Relaxed structures from a DFT study of the Ni vacancy on Ni/Si-terminated fluorite NiSi2(110)

They can include metastable forms and reference structures, such as a clean host or a free molecule. Learned potentials proposed many of the starting structures, and made any amorphous part.

A slab (Ni29Si60), relaxed in r2SCAN with the first 36 atoms held:
89
Lattice="11.4256 0 0 0 10.7722 0 0 0 23" pbc="T T F"
Ni 0 0 6.5
Ni 3.808 0 6.5
Ni 7.617 0 6.5
Si 1.904 1.347 6.5
Si 5.713 1.347 6.5
Si 9.521 1.347 6.5
Si 1.904 4.04 6.5
Si 5.713 4.04 6.5
Si 9.521 4.04 6.5
Ni 0 5.386 6.5
Ni 3.808 5.386 6.5
Ni 7.617 5.386 6.5
Si 1.904 6.733 6.5
Si 5.713 6.733 6.5
Si 9.521 6.733 6.5
Si 1.904 9.426 6.5
Si 5.713 9.426 6.5
Si 9.521 9.426 6.5
Si 0 1.347 8.404
Si 3.808 1.347 8.404
Si 7.617 1.347 8.404
Ni 1.904 2.693 8.404
Ni 5.713 2.693 8.404
Ni 9.521 2.693 8.404
Si 0 4.04 8.404
Si 3.808 4.04 8.404
Si 7.617 4.04 8.404
Si 0 6.733 8.404
Si 3.808 6.733 8.404
Si 7.617 6.733 8.404
Ni 1.904 8.079 8.404
Ni 5.713 8.079 8.404
Ni 9.521 8.079 8.404
Si 0 9.426 8.404
Si 3.808 9.426 8.404
Si 7.617 9.426 8.404
Ni 3.81 0.013 10.298
Ni 7.615 0.011 10.299
Ni 11.423 0.006 10.286
Si 5.703 1.359 10.3
Si 9.525 1.357 10.313
Si 1.9 4.008 10.334
Si 5.711 4.045 10.285
Si 9.533 4.003 10.329
Ni -0.001 5.375 10.323
Ni 3.793 5.385 10.314
Ni 7.635 5.372 10.306
Si 1.894 6.744 10.307
Si 5.717 6.722 10.287
Si 9.523 6.735 10.296
Si 1.91 9.434 10.293
Si 5.713 9.431 10.282
Si 9.511 9.421 10.294
Si 1.909 1.37 10.35
Ni 5.725 2.714 12.104
Ni 5.715 8.081 12.106
Ni 9.49 8.083 12.143
Si 7.595 1.347 12.24
Ni 9.533 2.639 12.201
Ni 1.908 2.698 12.234
Si 7.632 4.02 12.246
Si 7.604 6.721 12.234
Si 11.41 6.745 12.247
Si 3.812 6.753 12.237
Ni 1.888 8.109 12.151
Si 3.814 9.424 12.197
Si 7.601 9.434 12.219
Si 11.396 9.408 12.164
Si 0.033 1.318 12.271
Si 3.817 1.345 12.313
Si 3.818 4.033 12.265
Si 11.42 4.036 12.294
Ni 3.838 5.438 14.045
Ni 7.607 5.375 14.041
Ni 3.987 10.643 14.04
Si 5.729 1.452 14.107
Si 5.716 3.972 14.118
Si 1.909 4.138 14.087
Ni 11.406 5.449 14.067
Si 1.898 6.804 14.131
Si 5.743 6.801 14.13
Si 5.801 9.264 14.142
Ni 7.617 10.763 14.064
Si 9.522 4.004 14.171
Si 9.485 6.788 14.154
Si 9.364 9.24 14.242
Si 2.1 9.302 14.215
Si 9.391 1.508 14.292
Si 11.357 10.627 14.264

A slab (Ni29Si60), relaxed in r2SCAN with the first 36 atoms held:
89
Lattice="11.4256 0 0 0 10.7722 0 0 0 23" pbc="T T F"
Ni 0 0 6.5
Ni 3.808 0 6.5
Ni 7.617 0 6.5
Si 1.904 1.347 6.5
Si 5.713 1.347 6.5
Si 9.521 1.347 6.5
Si 1.904 4.04 6.5
Si 5.713 4.04 6.5
Si 9.521 4.04 6.5
Ni 0 5.386 6.5
Ni 3.808 5.386 6.5
Ni 7.617 5.386 6.5
Si 1.904 6.733 6.5
Si 5.713 6.733 6.5
Si 9.521 6.733 6.5
Si 1.904 9.426 6.5
Si 5.713 9.426 6.5
Si 9.521 9.426 6.5
Si 0 1.347 8.404
Si 3.808 1.347 8.404
Si 7.617 1.347 8.404
Ni 1.904 2.693 8.404
Ni 5.713 2.693 8.404
Ni 9.521 2.693 8.404
Si 0 4.04 8.404
Si 3.808 4.04 8.404
Si 7.617 4.04 8.404
Si 0 6.733 8.404
Si 3.808 6.733 8.404
Si 7.617 6.733 8.404
Ni 1.904 8.079 8.404
Ni 5.713 8.079 8.404
Ni 9.521 8.079 8.404
Si 0 9.426 8.404
Si 3.808 9.426 8.404
Si 7.617 9.426 8.404
Ni 3.811 0 10.3
Ni 7.614 0 10.3
Si 5.713 1.343 10.284
Si 1.894 1.351 10.304
Si 9.532 1.351 10.304
Si 1.895 4.026 10.296
Si 5.713 4.037 10.291
Si 9.53 4.026 10.296
Ni 0 5.386 10.301
Ni 3.802 5.386 10.308
Ni 7.624 5.386 10.307
Si 1.895 6.747 10.296
Si 5.713 6.735 10.291
Si 9.53 6.746 10.296
Si 1.894 9.421 10.304
Si 5.713 9.43 10.284
Si 9.532 9.421 10.304
Ni 0 0 10.385
Ni 1.897 2.701 12.134
Ni 5.713 2.675 12.116
Ni 9.529 2.701 12.134
Ni 1.897 8.072 12.134
Ni 5.713 8.097 12.116
Ni 9.528 8.071 12.134
Si 3.8 1.352 12.238
Si 7.626 1.352 12.238
Si 0 4.047 12.245
Si 3.822 4.03 12.239
Si 7.604 4.031 12.239
Si 0 6.725 12.245
Si 3.822 6.742 12.24
Si 7.603 6.741 12.239
Si 3.8 9.42 12.238
Si 7.626 9.42 12.238
Si 0 1.265 12.579
Si 0 9.508 12.579
Ni 3.835 5.386 14.04
Ni 7.59 5.386 14.04
Ni 3.79 0 14.06
Ni 7.637 0 14.06
Si 5.713 1.43 14.132
Si 5.713 3.945 14.13
Si 1.925 4.012 14.13
Si 9.5 4.013 14.13
Ni 0 5.386 14.061
Si 1.926 6.759 14.13
Si 5.713 6.827 14.13
Si 9.5 6.759 14.13
Si 5.713 9.342 14.132
Si 1.976 1.529 14.167
Si 9.45 1.53 14.168
Si 1.976 9.243 14.167
Si 9.45 9.242 14.167

A slab (Ni29Si60), relaxed in r2SCAN with the first 36 atoms held:
89
Lattice="11.4256 0 0 0 10.7722 0 0 0 23" pbc="T T F"
Ni 0 0 6.5
Ni 3.808 0 6.5
Ni 7.617 0 6.5
Si 1.904 1.347 6.5
Si 5.713 1.347 6.5
Si 9.521 1.347 6.5
Si 1.904 4.04 6.5
Si 5.713 4.04 6.5
Si 9.521 4.04 6.5
Ni 0 5.386 6.5
Ni 3.808 5.386 6.5
Ni 7.617 5.386 6.5
Si 1.904 6.733 6.5
Si 5.713 6.733 6.5
Si 9.521 6.733 6.5
Si 1.904 9.426 6.5
Si 5.713 9.426 6.5
Si 9.521 9.426 6.5
Si 0 1.347 8.404
Si 3.808 1.347 8.404
Si 7.617 1.347 8.404
Ni 1.904 2.693 8.404
Ni 5.713 2.693 8.404
Ni 9.521 2.693 8.404
Si 0 4.04 8.404
Si 3.808 4.04 8.404
Si 7.617 4.04 8.404
Si 0 6.733 8.404
Si 3.808 6.733 8.404
Si 7.617 6.733 8.404
Ni 1.904 8.079 8.404
Ni 5.713 8.079 8.404
Ni 9.521 8.079 8.404
Si 0 9.426 8.404
Si 3.808 9.426 8.404
Si 7.617 9.426 8.404
Si 1.904 1.341 10.286
Si 5.709 1.338 10.29
Si 9.525 1.338 10.29
Si 5.71 4.025 10.306
Si 9.525 4.025 10.306
Si 1.904 4.056 10.277
Ni 3.813 5.399 10.3
Ni 7.617 5.385 10.322
Ni 11.421 5.399 10.3
Si 5.714 6.749 10.309
Si 9.52 6.749 10.309
Si 1.904 6.758 10.328
Si 1.904 9.403 10.348
Si 5.704 9.41 10.312
Si 9.531 9.41 10.312
Ni 0 10.763 10.296
Ni 3.808 10.763 10.296
Ni 7.617 10.757 10.29
Ni 1.904 2.742 12.084
Ni 5.708 2.652 12.14
Ni 9.526 2.652 12.14
Si 7.617 1.318 12.218
Si 3.831 4.029 12.219
Si 7.617 4.01 12.245
Si 11.403 4.029 12.219
Ni 1.904 8.059 12.222
Ni 5.709 8.091 12.17
Ni 9.525 8.092 12.17
Si 7.617 9.41 12.219
Si 0.059 1.329 12.255
Si 3.75 1.329 12.255
Si 3.824 6.719 12.27
Si 7.617 6.74 12.268
Si 11.411 6.719 12.27
Si 0.01 9.438 12.268
Si 3.799 9.438 12.268
Ni 1.904 1.215 13.916
Ni 3.833 5.312 14.05
Ni 11.401 5.312 14.05
Ni 7.617 5.355 14.045
Si 1.905 6.572 14.018
Ni 7.617 10.737 14.05
Si 1.905 3.931 14.062
Si 5.83 1.455 14.176
Si 9.404 1.455 14.176
Si 5.738 3.94 14.152
Si 9.497 3.94 14.152
Si 5.717 6.755 14.154
Si 9.518 6.755 14.154
Si 5.786 9.273 14.237
Si 9.449 9.273 14.237
Si 3.813 0.06 14.351
Si 11.422 0.06 14.351

A slab (Ni29Si60), relaxed in r2SCAN with the first 36 atoms held:
89
Lattice="11.4256 0 0 0 10.7722 0 0 0 23" pbc="T T F"
Ni 0 0 6.5
Ni 3.808 0 6.5
Ni 7.617 0 6.5
Si 1.904 1.347 6.5
Si 5.713 1.347 6.5
Si 9.521 1.347 6.5
Si 1.904 4.04 6.5
Si 5.713 4.04 6.5
Si 9.521 4.04 6.5
Ni 0 5.386 6.5
Ni 3.808 5.386 6.5
Ni 7.617 5.386 6.5
Si 1.904 6.733 6.5
Si 5.713 6.733 6.5
Si 9.521 6.733 6.5
Si 1.904 9.426 6.5
Si 5.713 9.426 6.5
Si 9.521 9.426 6.5
Si 0 1.347 8.404
Si 3.808 1.347 8.404
Si 7.617 1.347 8.404
Ni 1.904 2.693 8.404
Ni 5.713 2.693 8.404
Ni 9.521 2.693 8.404
Si 0 4.04 8.404
Si 3.808 4.04 8.404
Si 7.617 4.04 8.404
Si 0 6.733 8.404
Si 3.808 6.733 8.404
Si 7.617 6.733 8.404
Ni 1.904 8.079 8.404
Ni 5.713 8.079 8.404
Ni 9.521 8.079 8.404
Si 0 9.426 8.404
Si 3.808 9.426 8.404
Si 7.617 9.426 8.404
Ni 0.009 0.018 10.304
Ni 7.593 0.007 10.277
Si 1.897 1.345 10.272
Si 5.698 1.354 10.301
Si 9.518 1.361 10.322
Si 1.881 4.033 10.285
Si 5.715 4.016 10.33
Ni 3.82 5.38 10.306
Ni 11.388 5.365 10.304
Si 1.897 6.709 10.275
Si 5.724 6.756 10.325
Si 9.517 6.769 10.334
Si 1.908 9.425 10.268
Si 5.715 9.421 10.306
Si 9.526 9.434 10.303
Ni 3.814 10.768 10.287
Si 9.499 3.974 10.358
Ni 7.625 5.385 10.352
Ni 1.861 2.677 12.08
Ni 1.928 8.062 12.079
Si 3.705 1.311 12.238
Si 7.554 1.329 12.243
Ni 5.65 2.643 12.188
Si 3.764 4.02 12.226
Si 11.388 3.976 12.238
Si 0.021 6.708 12.207
Si 3.824 6.748 12.227
Ni 5.745 8.128 12.176
Ni 9.583 8.153 12.204
Si 3.787 9.42 12.215
Si 0.068 9.459 12.208
Ni 9.479 2.614 12.267
Si 7.579 4.013 12.3
Si 7.65 6.801 12.29
Si 7.655 9.496 12.25
Si 11.305 1.191 12.561
Ni 9.116 0.158 13.482
Ni 0.008 5.37 14.006
Ni 3.754 5.384 14.015
Si 1.797 1.477 14.096
Si 1.875 3.958 14.088
Si 9.489 4.127 14.086
Ni 7.564 5.435 14.064
Si 1.885 6.774 14.084
Si 9.566 6.772 14.12
Ni 3.517 10.713 14.074
Si 5.631 4.008 14.152
Si 5.638 6.789 14.164
Si 1.644 9.199 14.159
Si 5.34 1.527 14.26
Si 5.379 9.238 14.267
Si 10.286 9.173 14.381
Si 7.175 0.029 14.524
